Relaxed structures: P63/mmc InGaO3(10-12) on Pmn21 Ag3PS4(100)

2 cells of InGaO3(10-12) on 2 of Ag3PS4(100), with [1-210] along [010]; the film is strained by +3.2% and −2.7% in the plane and −0.4% along its normal. The learned potential PET-MAD placed the film on the substrate, for up to three pairs of terminations. DFT then relaxed up to 6 Å on each side of the interface, with the rest of the substrate held and the rest of the film rigid, and the same atoms of each slab alone.

The interface (36 Ag, 28 Ga, 28 In, 84 O, 12 P and 48 S atoms), relaxed in r2SCAN+rVV10:
236
Lattice="0 6.8547 0 -12.9774 0 0 0 0 56" pbc="T T F"
S -10.672 4.721 7.355
S -4.183 4.721 7.355
Ag -10.339 2.482 7.969
Ag -3.85 2.482 7.969
S -7.72 5.432 8.687
S -1.231 5.432 8.687
P -9.741 5.496 8.977
P -3.252 5.496 8.977
S -10.592 0.536 9.236
S -4.103 0.536 9.236
Ag -6.692 0.552 9.655
Ag -0.203 0.552 9.655
Ag -9.43 2.122 10.819
Ag -2.941 2.122 10.819
S -10.29 4.559 10.76
S -3.801 4.559 10.76
Ag -12.839 4.883 10.928
Ag -6.35 4.883 10.928
S -6.99 2.406 11.243
S -0.501 2.406 11.243
P -12.811 1.339 12.896
S -10.771 1.321 12.896
P -6.322 1.339 12.896
S -4.282 1.321 12.896
Ag -9.754 5.852 12.896
Ag -3.265 5.852 12.896
S -7.188 6.331 12.896
S -0.699 6.331 12.896
S -6.957 2.363 14.572
S -0.468 2.363 14.572
Ag -12.64 4.81 14.583
Ag -6.152 4.81 14.583
Ag -9.396 2.045 14.988
Ag -2.907 2.045 14.988
S -10.201 4.492 15
S -3.712 4.492 15
S -10.432 0.523 16.675
S -3.943 0.523 16.675
Ag -6.51 1.003 16.675
Ag -0.021 1.003 16.675
P -9.566 5.516 16.675
S -7.527 5.534 16.675
P -3.078 5.516 16.675
S -1.038 5.534 16.675
Ag -9.396 2.045 18.362
Ag -2.907 2.045 18.362
S -10.201 4.492 18.35
S -3.712 4.492 18.35
S -6.957 2.363 18.779
S -0.468 2.363 18.779
Ag -12.64 4.81 18.767
Ag -6.152 4.81 18.767
P -12.811 1.339 20.453
S -10.771 1.321 20.453
P -6.322 1.339 20.453
S -4.282 1.321 20.453
Ag -9.754 5.852 20.453
Ag -3.265 5.852 20.453
S -7.188 6.331 20.453
S -0.699 6.331 20.453
S -6.957 2.363 22.129
S -0.468 2.363 22.129
Ag -12.64 4.81 22.14
Ag -6.152 4.81 22.14
Ag -9.396 2.045 22.545
Ag -2.907 2.045 22.545
S -10.201 4.492 22.557
S -3.712 4.492 22.557
Ag -12.832 0.793 24.03
Ag -6.39 0.787 24.067
S -3.848 0.527 24.297
S -10.313 0.564 24.312
S -7.528 5.414 24.271
S -1.003 5.416 24.298
P -9.565 5.493 24.253
P -3.052 5.477 24.253
S -10.334 4.516 25.922
S -7 2.363 26.02
S -3.655 4.468 25.959
Ag -2.977 1.972 26.244
S -0.449 2.063 26.217
Ag -9.559 2.071 26.265
Ag -6.067 4.78 26.435
Ag -12.906 4.634 26.502
P -6.482 1.378 27.741
Ag -9.871 6.298 27.678
Ag -2.983 6.252 27.715
S -7.3 6.359 27.864
P -12.935 1.347 28.101
S -4.506 1.427 28.251
S -0.54 6.206 28.445
S -10.912 1.614 28.458
S -7.549 2.65 29.034
Ag -11.577 4.275 29.029
Ag -5.219 5.389 29.172
S -1.062 2.53 29.331
O -7.107 2.272 30.569
O -6.885 5.574 30.721
O -3.613 5.635 30.833
O -3.788 2.235 31.108
O -11.915 0.48 31.425
O -11.859 3.981 31.352
Ga -3.362 0.509 31.564
Ga -3.351 3.938 31.601
In -0.195 2.211 31.794
In -6.785 0.422 31.87
In -0.204 5.662 31.862
In -6.669 3.976 31.987
O -1.6 0.481 32.192
O -1.581 3.966 32.206
Ga -10.429 0.507 32.475
Ga -10.377 3.94 32.46
O -8.665 0.521 32.98
O -8.62 3.908 33.017
O -6.434 2.158 33.138
O -4.371 0.459 33.197
O -10.799 2.238 33.231
O -4.474 3.971 33.172
O -10.737 5.636 33.291
O -6.468 5.689 33.373
Ga -4.705 2.196 34.019
O -0.336 2.209 34.016
Ga -4.721 5.656 34.125
O -0.325 5.656 34.05
In -1.638 0.508 34.446
In -8.14 2.207 34.447
In -1.594 3.929 34.466
In -8.235 5.641 34.456
O -2.963 2.235 34.814
O -2.944 5.628 34.842
Ga -11.62 2.216 34.952
Ga -11.627 5.644 34.977
O -12.006 0.508 35.745
O -7.664 0.496 35.721
O -12.023 3.922 35.737
O -7.656 3.927 35.72
O -9.878 2.212 35.761
O -5.545 2.209 35.773
O -9.901 5.635 35.807
O -5.493 5.641 35.883
Ga -5.931 0.5 36.641
O -1.58 0.514 36.65
Ga -5.931 3.928 36.641
O -1.58 3.942 36.65
In -9.37 0.496 37.055
In -2.881 2.216 37.056
In -9.37 3.924 37.055
In -2.881 5.643 37.056
Ga -12.812 0.498 37.474
O -4.185 0.49 37.462
Ga -12.812 3.925 37.474
O -4.185 3.918 37.462
O -11.092 0.485 38.347
O -8.857 2.223 38.348
O -0.227 2.212 38.312
O -11.092 3.913 38.347
O -8.857 5.65 38.348
O -0.227 5.639 38.312
O -6.745 0.499 38.389
O -6.745 3.927 38.389
Ga -7.139 2.214 39.225
O -2.788 2.228 39.235
Ga -7.139 5.641 39.225
O -2.788 5.655 39.235
In -4.09 0.502 39.641
In -10.579 2.21 39.64
In -4.09 3.929 39.641
In -10.579 5.637 39.64
O -5.393 2.204 40.047
O -5.393 5.631 40.047
Ga -1.043 2.211 40.059
Ga -1.043 5.639 40.059
O -10.065 0.509 40.933
O -1.435 0.498 40.897
O -12.3 2.199 40.932
O -10.065 3.936 40.933
O -1.435 3.926 40.897
O -12.3 5.626 40.932
O -7.953 2.213 40.974
O -7.953 5.64 40.974
Ga -8.347 0.5 41.81
O -3.996 0.514 41.82
Ga -8.347 3.928 41.81
O -3.996 3.942 41.82
In -11.787 0.496 42.225
In -5.298 2.216 42.226
In -11.787 3.924 42.225
In -5.298 5.643 42.226
O -6.601 0.49 42.632
Ga -2.251 0.498 42.644
O -6.601 3.918 42.632
Ga -2.251 3.925 42.644
O -9.204 0.499 43.504
O -0.522 0.501 43.544
O -11.305 2.213 43.543
O -2.623 2.215 43.477
O -9.204 3.926 43.504
O -0.522 3.928 43.544
O -11.305 5.641 43.543
O -2.623 5.642 43.477
Ga -9.537 2.212 44.267
Ga -9.537 5.64 44.267
O -5.188 2.209 44.39
O -5.188 5.636 44.39
In -6.446 0.496 44.811
In -0.102 2.217 44.829
In -6.446 3.923 44.811
In -0.102 5.645 44.829
O -7.79 2.209 45.103
O -7.79 5.636 45.103
Ga -3.434 2.209 45.26
Ga -3.434 5.636 45.26
O -3.927 0.494 46.011
O -3.927 3.922 46.011
O -10.196 2.215 46.066
O -1.744 2.203 46.125
O -10.196 5.642 46.066
O -1.744 5.63 46.125
O -12.406 0.508 46.189
O -12.406 3.935 46.189
Ga -10.698 0.499 46.785
Ga -10.698 3.927 46.785
O -6.682 0.495 47.065
O -6.682 3.922 47.065
In -8.062 2.214 47.251
In -8.062 5.641 47.251
In -1.173 0.554 47.639
In -1.173 3.981 47.639
Ga -4.854 0.49 47.681
Ga -4.854 3.917 47.681
O -9.242 0.502 47.909
O -9.242 3.93 47.909
O -4.626 2.203 48.275
O -4.626 5.631 48.275
O -0.77 2.272 48.643
O -0.77 5.7 48.643

The strained slab of P63/mmc InGaO3(10-12) alone (28 Ga, 28 In and 84 O atoms), relaxed in r2SCAN+rVV10:
140
Lattice="0 6.8547 0 -12.9774 0 0 0 0 32" pbc="T T F"
O -7.511 1.906 6.986
O -7.511 5.333 6.986
O -3.6 2.252 7.361
O -3.6 5.679 7.361
O -11.937 0.491 7.744
O -11.937 3.919 7.744
In -7.1 0.211 7.947
In -7.1 3.639 7.947
Ga -3.358 0.538 7.953
Ga -3.358 3.966 7.953
In -0.147 2.216 8.368
In -0.147 5.643 8.368
O -1.534 0.517 8.556
O -1.534 3.944 8.556
Ga -10.487 0.489 8.866
Ga -10.488 3.916 8.866
O -8.779 0.456 9.452
O -6.453 2.288 9.533
O -8.78 3.883 9.452
O -6.452 5.715 9.533
O -4.257 0.534 9.635
O -10.978 2.198 9.584
O -4.257 3.961 9.636
O -10.978 5.625 9.584
Ga -4.769 2.244 10.373
Ga -4.769 5.672 10.373
O -0.417 2.223 10.518
O -0.418 5.65 10.518
In -1.767 0.514 10.815
In -8.102 2.184 10.803
In -1.767 3.941 10.815
In -8.102 5.612 10.803
O -3.019 2.233 11.248
O -3.018 5.661 11.248
Ga -11.653 2.208 11.368
Ga -11.653 5.635 11.368
O -11.986 0.495 12.133
O -7.68 0.486 12.095
O -9.883 2.201 12.097
O -11.986 3.922 12.133
O -7.68 3.914 12.095
O -9.883 5.629 12.097
O -5.581 2.204 12.164
O -5.582 5.632 12.164
Ga -5.954 0.494 12.994
O -1.603 0.508 13.004
Ga -5.954 3.921 12.994
O -1.603 3.936 13.004
In -9.394 0.49 13.409
In -2.905 2.209 13.41
In -9.394 3.918 13.409
In -2.905 5.637 13.41
Ga -12.835 0.492 13.828
O -4.208 0.484 13.816
Ga -12.835 3.919 13.828
O -4.208 3.912 13.816
O -11.115 0.479 14.701
O -6.768 0.493 14.743
O -8.881 2.217 14.702
O -0.251 2.206 14.666
O -11.115 3.907 14.701
O -6.768 3.921 14.743
O -8.881 5.644 14.702
O -0.251 5.633 14.666
Ga -7.163 2.208 15.579
O -2.811 2.222 15.589
Ga -7.163 5.635 15.579
O -2.811 5.649 15.589
In -4.113 0.496 15.995
In -10.602 2.204 15.994
In -4.113 3.923 15.995
In -10.602 5.631 15.994
O -5.417 2.198 16.401
Ga -1.066 2.205 16.413
O -5.417 5.625 16.401
Ga -1.066 5.633 16.413
O -10.089 0.503 17.287
O -1.459 0.493 17.251
O -12.323 2.193 17.286
O -7.976 2.207 17.328
O -10.089 3.93 17.287
O -1.459 3.92 17.251
O -12.323 5.62 17.286
O -7.976 5.634 17.328
Ga -8.371 0.494 18.164
O -4.02 0.508 18.174
Ga -8.371 3.921 18.164
O -4.02 3.936 18.174
In -11.81 0.49 18.579
In -5.321 2.209 18.58
In -11.81 3.918 18.579
In -5.321 5.637 18.58
O -6.625 0.484 18.986
Ga -2.274 0.492 18.998
O -6.625 3.912 18.986
Ga -2.274 3.919 18.998
O -2.647 2.209 19.831
O -2.647 5.636 19.831
O -9.227 0.493 19.858
O -0.546 0.495 19.898
O -11.329 2.207 19.897
O -9.227 3.92 19.858
O -0.546 3.922 19.898
O -11.329 5.635 19.897
Ga -9.56 2.207 20.621
Ga -9.56 5.634 20.621
O -5.211 2.203 20.744
O -5.211 5.63 20.744
In -6.469 0.49 21.165
In -0.126 2.212 21.183
In -6.469 3.917 21.165
In -0.126 5.639 21.183
O -7.813 2.203 21.457
O -7.813 5.63 21.457
Ga -3.458 2.203 21.614
Ga -3.458 5.63 21.614
O -3.95 0.488 22.365
O -10.22 2.208 22.42
O -3.95 3.916 22.365
O -10.22 5.636 22.42
O -12.43 0.502 22.543
O -1.768 2.197 22.479
O -12.43 3.929 22.543
O -1.768 5.624 22.479
Ga -10.722 0.493 23.139
Ga -10.722 3.921 23.139
O -6.705 0.489 23.419
O -6.705 3.916 23.419
In -8.085 2.208 23.605
In -8.085 5.635 23.605
Ga -4.878 0.484 24.035
In -1.197 0.548 23.992
Ga -4.878 3.911 24.035
In -1.197 3.975 23.992
O -9.265 0.496 24.262
O -9.265 3.924 24.262
O -4.649 2.197 24.629
O -4.649 5.625 24.629
O -0.793 2.266 24.997
O -0.793 5.694 24.997
